Relaxed structures from a DFT study of Al(CH3)3I adsorbed on Al-terminated γ-TiAl(110)

They can include metastable forms and reference structures, such as a clean host or a free molecule. Learned potentials proposed many of the starting structures, and made any amorphous part.

A slab (Al49C3H9ITi36), relaxed in rev-vdW-DF2 with the first 48 atoms held:
98
Lattice="12.1905 0 0 -4.0635 11.2331 0 0 0 27.5" pbc="T T F"
Al 0 1.404 6
Al 4.064 1.404 6
Al 8.127 1.404 6
Al 0 4.212 6
Al 4.064 4.212 6
Al 8.127 4.212 6
Al 0 7.021 6
Al 4.064 7.021 6
Al 8.127 7.021 6
Al 0 9.829 6
Al 4.064 9.829 6
Al 8.127 9.829 6
Ti 2.032 0 7.404
Ti 6.095 0 7.404
Ti 10.159 0 7.404
Ti 2.032 2.808 7.404
Ti 6.095 2.808 7.404
Ti 10.159 2.808 7.404
Ti -2.032 5.617 7.404
Ti 2.032 5.617 7.404
Ti 6.095 5.617 7.404
Ti -2.032 8.425 7.404
Ti 2.032 8.425 7.404
Ti 6.095 8.425 7.404
Al 0 1.404 8.808
Al 4.064 1.404 8.808
Al 8.127 1.404 8.808
Al 0 4.212 8.808
Al 4.064 4.212 8.808
Al 8.127 4.212 8.808
Al 0 7.021 8.808
Al 4.064 7.021 8.808
Al 8.127 7.021 8.808
Al 0 9.829 8.808
Al 4.064 9.829 8.808
Al 8.127 9.829 8.808
Ti 2.032 0 10.212
Ti 6.095 0 10.212
Ti 10.159 0 10.212
Ti 2.032 2.808 10.212
Ti 6.095 2.808 10.212
Ti 10.159 2.808 10.212
Ti -2.032 5.617 10.212
Ti 2.032 5.617 10.212
Ti 6.095 5.617 10.212
Ti -2.032 8.425 10.212
Ti 2.032 8.425 10.212
Ti 6.095 8.425 10.212
Al -0.002 1.399 11.639
Al 4.063 1.405 11.636
Al 8.128 1.407 11.638
Al -0.001 4.209 11.636
Al 4.062 4.212 11.639
Al 8.13 4.219 11.642
Al 0 7.02 11.632
Al 4.062 7.011 11.622
Al 8.13 7.021 11.644
Al 0.001 9.831 11.629
Al 4.063 9.836 11.623
Al 8.127 9.825 11.642
Ti 6.11 0.003 13.043
Ti 2.031 2.799 13.048
Ti 6.096 2.814 13.046
Ti 2.03 5.616 13.044
Ti 2.031 8.423 13.017
Ti 6.078 8.422 13.037
Ti 10.158 2.811 13.051
Ti -2.008 5.624 13.069
Ti 6.079 5.622 13.059
Ti -2.007 8.421 13.071
Ti -2.029 11.227 13.055
Ti 6.08 11.227 13.055
Al -0.005 1.395 14.37
Al 4.07 1.403 14.368
Al 8.122 1.413 14.377
Al 0.005 4.203 14.367
Al 4.056 4.207 14.376
Al 8.128 4.223 14.373
Al 0.023 7.019 14.445
Al 4.038 7.003 14.435
Al 8.118 7.025 14.38
Al 0.028 9.837 14.354
Al 4.046 9.841 14.446
Al 8.11 9.82 14.375
H 1.189 7.029 16.362
H -0.442 7.717 16.818
H 1.28 10.752 16.903
I 4.142 8.454 17.016
C 0.489 7.256 17.193
H 0.238 6.302 17.682
C 1.092 10.483 17.958
H 0.033 10.717 18.166
Al 1.486 8.583 18.329
H 1.703 11.162 18.575
H 2.483 6.959 20.091
C 2.054 7.973 20.11
H 2.799 8.642 20.567
H 1.187 7.941 20.793

A slab (Al49C3H9ITi36), relaxed in rev-vdW-DF2 with the first 48 atoms held:
98
Lattice="12.1905 0 0 -4.0635 11.2331 0 0 0 27.5" pbc="T T F"
Al 0 1.404 6
Al 4.064 1.404 6
Al 8.127 1.404 6
Al 0 4.212 6
Al 4.064 4.212 6
Al 8.127 4.212 6
Al 0 7.021 6
Al 4.064 7.021 6
Al 8.127 7.021 6
Al 0 9.829 6
Al 4.064 9.829 6
Al 8.127 9.829 6
Ti 2.032 0 7.404
Ti 6.095 0 7.404
Ti 10.159 0 7.404
Ti 2.032 2.808 7.404
Ti 6.095 2.808 7.404
Ti 10.159 2.808 7.404
Ti -2.032 5.617 7.404
Ti 2.032 5.617 7.404
Ti 6.095 5.617 7.404
Ti -2.032 8.425 7.404
Ti 2.032 8.425 7.404
Ti 6.095 8.425 7.404
Al 0 1.404 8.808
Al 4.064 1.404 8.808
Al 8.127 1.404 8.808
Al 0 4.212 8.808
Al 4.064 4.212 8.808
Al 8.127 4.212 8.808
Al 0 7.021 8.808
Al 4.064 7.021 8.808
Al 8.127 7.021 8.808
Al 0 9.829 8.808
Al 4.064 9.829 8.808
Al 8.127 9.829 8.808
Ti 2.032 0 10.212
Ti 6.095 0 10.212
Ti 10.159 0 10.212
Ti 2.032 2.808 10.212
Ti 6.095 2.808 10.212
Ti 10.159 2.808 10.212
Ti -2.032 5.617 10.212
Ti 2.032 5.617 10.212
Ti 6.095 5.617 10.212
Ti -2.032 8.425 10.212
Ti 2.032 8.425 10.212
Ti 6.095 8.425 10.212
Al 0.001 1.408 11.629
Al 4.064 1.405 11.63
Al 8.127 1.392 11.643
Al 0.001 4.213 11.633
Al 4.064 4.217 11.632
Al 8.123 4.207 11.633
Al -0.001 7.02 11.631
Al 4.066 7.035 11.642
Al 8.126 7.016 11.625
Al -0.004 9.828 11.635
Al 8.133 9.83 11.643
Al 4.069 9.83 11.654
Ti 2.039 0.003 13.039
Ti 2.043 2.816 13.037
Ti 6.093 2.8 13.044
Ti 10.146 2.804 13.042
Ti 2.038 5.628 13.044
Ti 6.084 5.621 13.039
Ti 10.159 5.61 13.035
Ti -2.024 8.424 13.037
Ti 2.005 8.437 13.065
Ti 6.139 8.438 13.084
Ti 2.002 11.221 13.068
Ti 6.136 11.226 13.084
Al 0.011 1.436 14.34
Al 8.127 6.988 14.329
Al 4.051 1.411 14.361
Al 8.122 1.391 14.371
Al 0.001 4.217 14.357
Al 4.064 4.22 14.364
Al 8.12 4.204 14.358
Al -0.014 7.014 14.361
Al 4.064 7.037 14.369
Al 4.065 9.831 14.393
Al -0.059 9.827 14.522
Al 8.122 9.846 14.637
H -2.689 9.096 16.318
C 8.644 9.691 16.671
H -3.346 10.719 16.99
H 7.827 9.158 17.171
H -1.946 6.71 17.351
I 0.142 9.939 17.404
C -2.208 7.105 18.347
Al -2.238 9.067 18.378
H 8.999 6.685 18.619
H -1.473 6.702 19.062
H 1.43 0.033 19.677
C -2.685 10.193 19.915
H 8.486 9.98 20.277
H -1.996 10.01 20.754

A slab (Al49C3H9ITi36), relaxed in rev-vdW-DF2 with the first 48 atoms held:
98
Lattice="12.1905 0 0 -4.0635 11.2331 0 0 0 27.5" pbc="T T F"
Al 0 1.404 6
Al 4.064 1.404 6
Al 8.127 1.404 6
Al 0 4.212 6
Al 4.064 4.212 6
Al 8.127 4.212 6
Al 0 7.021 6
Al 4.064 7.021 6
Al 8.127 7.021 6
Al 0 9.829 6
Al 4.064 9.829 6
Al 8.127 9.829 6
Ti 2.032 0 7.404
Ti 6.095 0 7.404
Ti 10.159 0 7.404
Ti 2.032 2.808 7.404
Ti 6.095 2.808 7.404
Ti 10.159 2.808 7.404
Ti -2.032 5.617 7.404
Ti 2.032 5.617 7.404
Ti 6.095 5.617 7.404
Ti -2.032 8.425 7.404
Ti 2.032 8.425 7.404
Ti 6.095 8.425 7.404
Al 0 1.404 8.808
Al 4.064 1.404 8.808
Al 8.127 1.404 8.808
Al 0 4.212 8.808
Al 4.064 4.212 8.808
Al 8.127 4.212 8.808
Al 0 7.021 8.808
Al 4.064 7.021 8.808
Al 8.127 7.021 8.808
Al 0 9.829 8.808
Al 4.064 9.829 8.808
Al 8.127 9.829 8.808
Ti 2.032 0 10.212
Ti 6.095 0 10.212
Ti 10.159 0 10.212
Ti 2.032 2.808 10.212
Ti 6.095 2.808 10.212
Ti 10.159 2.808 10.212
Ti -2.032 5.617 10.212
Ti 2.032 5.617 10.212
Ti 6.095 5.617 10.212
Ti -2.032 8.425 10.212
Ti 2.032 8.425 10.212
Ti 6.095 8.425 10.212
Al -0.001 1.392 11.644
Al 4.065 1.404 11.634
Al 8.128 1.411 11.627
Al -0.003 4.207 11.634
Al 4.063 4.21 11.634
Al 8.129 4.22 11.634
Al 0 7.02 11.63
Al 4.062 7.017 11.628
Al 8.129 7.033 11.644
Al 0.005 9.83 11.642
Al 4.061 9.828 11.632
Al 8.129 9.829 11.653
Ti 6.113 0.001 13.039
Ti 2.024 2.798 13.046
Ti 6.103 2.816 13.038
Ti 10.158 2.804 13.046
Ti -2.033 5.625 13.046
Ti 2.031 5.608 13.032
Ti 6.097 5.626 13.045
Ti 2.047 8.428 13.039
Ti -1.993 8.439 13.087
Ti 6.06 8.433 13.06
Ti -1.999 11.222 13.086
Ti 6.059 11.224 13.061
Al 0.015 7.002 14.343
Al -0.01 1.389 14.373
Al 4.082 1.421 14.352
Al 8.117 1.419 14.361
Al -0.001 4.205 14.364
Al 4.061 4.212 14.361
Al 8.127 4.223 14.366
Al 4.046 7.008 14.361
Al 8.122 7.037 14.372
Al 8.107 9.829 14.39
Al 0.02 9.844 14.532
Al 4.019 9.826 14.563
H 1.248 9.44 16.136
H -0.4 9.114 16.934
C 0.529 9.7 16.938
H 0.373 10.779 17.048
H 2.155 6.724 17.118
I 4.202 9.961 17.311
C 1.983 7.006 18.171
Al 1.765 8.954 18.389
H 1.079 6.465 18.504
H 2.828 6.612 18.759
H 1.738 10.953 20.036
C 1.709 9.857 20.132
H 0.783 9.6 20.674
H 2.552 9.557 20.775

A slab (Al49C3H9ITi36), relaxed in rev-vdW-DF2 with the first 48 atoms held:
98
Lattice="12.1905 0 0 -4.0635 11.2331 0 0 0 27.5" pbc="T T F"
Al 0 1.404 6
Al 4.064 1.404 6
Al 8.127 1.404 6
Al 0 4.212 6
Al 4.064 4.212 6
Al 8.127 4.212 6
Al 0 7.021 6
Al 4.064 7.021 6
Al 8.127 7.021 6
Al 0 9.829 6
Al 4.064 9.829 6
Al 8.127 9.829 6
Ti 2.032 0 7.404
Ti 6.095 0 7.404
Ti 10.159 0 7.404
Ti 2.032 2.808 7.404
Ti 6.095 2.808 7.404
Ti 10.159 2.808 7.404
Ti -2.032 5.617 7.404
Ti 2.032 5.617 7.404
Ti 6.095 5.617 7.404
Ti -2.032 8.425 7.404
Ti 2.032 8.425 7.404
Ti 6.095 8.425 7.404
Al 0 1.404 8.808
Al 4.064 1.404 8.808
Al 8.127 1.404 8.808
Al 0 4.212 8.808
Al 4.064 4.212 8.808
Al 8.127 4.212 8.808
Al 0 7.021 8.808
Al 4.064 7.021 8.808
Al 8.127 7.021 8.808
Al 0 9.829 8.808
Al 4.064 9.829 8.808
Al 8.127 9.829 8.808
Ti 2.032 0 10.212
Ti 6.095 0 10.212
Ti 10.159 0 10.212
Ti 2.032 2.808 10.212
Ti 6.095 2.808 10.212
Ti 10.159 2.808 10.212
Ti -2.032 5.617 10.212
Ti 2.032 5.617 10.212
Ti 6.095 5.617 10.212
Ti -2.032 8.425 10.212
Ti 2.032 8.425 10.212
Ti 6.095 8.425 10.212
Al -0.002 1.397 11.635
Al 4.064 1.407 11.634
Al 8.13 1.41 11.634
Al 0 4.206 11.628
Al 4.062 4.213 11.633
Al 8.128 4.224 11.644
Al 0.003 7.021 11.632
Al 4.059 7.019 11.641
Al 0.002 9.833 11.628
Al 4.064 9.829 11.63
Al 8.125 9.817 11.644
Al 8.125 7.021 11.653
Ti 6.096 0.009 13.031
Ti 2.025 2.8 13.039
Ti 6.103 2.819 13.046
Ti 10.159 2.812 13.046
Ti 2.014 5.616 13.039
Ti 2.017 8.421 13.039
Ti -2.033 11.224 13.045
Ti 6.096 11.225 13.046
Ti -1.995 5.625 13.062
Ti 6.063 5.628 13.085
Ti -1.996 8.416 13.06
Ti 6.058 8.412 13.086
Al 4.047 9.846 14.343
Al 0 1.394 14.366
Al 4.066 1.404 14.361
Al 8.127 1.411 14.364
Al 0.01 4.198 14.362
Al 4.046 4.196 14.353
Al 8.137 4.227 14.373
Al 8.147 7.021 14.39
Al 0.017 9.842 14.36
Al 8.132 9.813 14.372
Al 4.045 7.006 14.528
Al 0.045 7.024 14.565
H 2.817 7.364 16.137
C 3.543 7.144 16.945
H 4.466 7.741 16.912
H 1.932 10.128 17.041
H 3.72 6.071 17.081
I -0.129 6.905 17.314
C 2.098 9.874 18.102
Al 2.311 7.932 18.373
H 3.002 10.42 18.425
H 1.252 10.286 18.675
H 2.33 5.983 20.081
C 2.359 7.082 20.143
H 3.285 7.354 20.677
H 1.516 7.401 20.775

A slab (Al49C3H9ITi36), relaxed in rev-vdW-DF2 with the first 48 atoms held:
98
Lattice="12.1905 0 0 -4.0635 11.2331 0 0 0 27.5" pbc="T T F"
Al 0 1.404 6
Al 4.064 1.404 6
Al 8.127 1.404 6
Al 0 4.212 6
Al 4.064 4.212 6
Al 8.127 4.212 6
Al 0 7.021 6
Al 4.064 7.021 6
Al 8.127 7.021 6
Al 0 9.829 6
Al 4.064 9.829 6
Al 8.127 9.829 6
Ti 2.032 0 7.404
Ti 6.095 0 7.404
Ti 10.159 0 7.404
Ti 2.032 2.808 7.404
Ti 6.095 2.808 7.404
Ti 10.159 2.808 7.404
Ti -2.032 5.617 7.404
Ti 2.032 5.617 7.404
Ti 6.095 5.617 7.404
Ti -2.032 8.425 7.404
Ti 2.032 8.425 7.404
Ti 6.095 8.425 7.404
Al 0 1.404 8.808
Al 4.064 1.404 8.808
Al 8.127 1.404 8.808
Al 0 4.212 8.808
Al 4.064 4.212 8.808
Al 8.127 4.212 8.808
Al 0 7.021 8.808
Al 4.064 7.021 8.808
Al 8.127 7.021 8.808
Al 0 9.829 8.808
Al 4.064 9.829 8.808
Al 8.127 9.829 8.808
Ti 2.032 0 10.212
Ti 6.095 0 10.212
Ti 10.159 0 10.212
Ti 2.032 2.808 10.212
Ti 6.095 2.808 10.212
Ti 10.159 2.808 10.212
Ti -2.032 5.617 10.212
Ti 2.032 5.617 10.212
Ti 6.095 5.617 10.212
Ti -2.032 8.425 10.212
Ti 2.032 8.425 10.212
Ti 6.095 8.425 10.212
Al 0.001 1.416 11.638
Al 4.065 1.406 11.636
Al 8.124 1.393 11.628
Al -0.008 4.218 11.649
Al 4.07 4.219 11.642
Al 8.126 4.207 11.628
Al -0.008 7.014 11.647
Al 4.071 7.017 11.646
Al 8.129 7.02 11.625
Al -0.003 9.822 11.638
Al 4.064 9.819 11.639
Al 8.131 9.844 11.619
Ti 2.036 0.011 13.042
Ti 10.165 0 13.035
Ti 6.107 2.801 13.036
Ti -2.061 8.425 13.037
Ti 6.13 8.425 13.038
Ti 2.022 11.215 13.046
Ti 2.041 2.826 13.061
Ti 10.13 2.809 13.055
Ti 2.036 5.62 13.077
Ti 6.145 5.616 13.055
Ti 10.098 5.61 13.071
Ti 2.027 8.408 13.069
Al 8.123 1.371 14.344
Al 8.131 9.864 14.349
Al -0.004 1.42 14.365
Al 4.073 1.409 14.371
Al -0.03 4.218 14.38
Al 4.103 4.22 14.381
Al -0.047 7.013 14.383
Al 4.113 7.017 14.385
Al -0.02 9.818 14.37
Al 4.08 9.814 14.366
Al 8.129 4.167 14.497
Al 8.133 7.045 14.54
H 7.029 4.468 16.279
H 8.839 4.439 16.73
C 7.811 4.137 16.992
H 7.74 3.053 17.155
I 8.23 7.664 17.236
H 4.929 5.867 17.563
Al 7.258 5.329 18.544
C 5.31 5.627 18.572
H 4.77 4.727 18.914
H 5.013 6.453 19.238
H 9.447 5.227 19.929
C 8.372 5.255 20.161
H 8.141 4.351 20.75
H 8.197 6.12 20.821
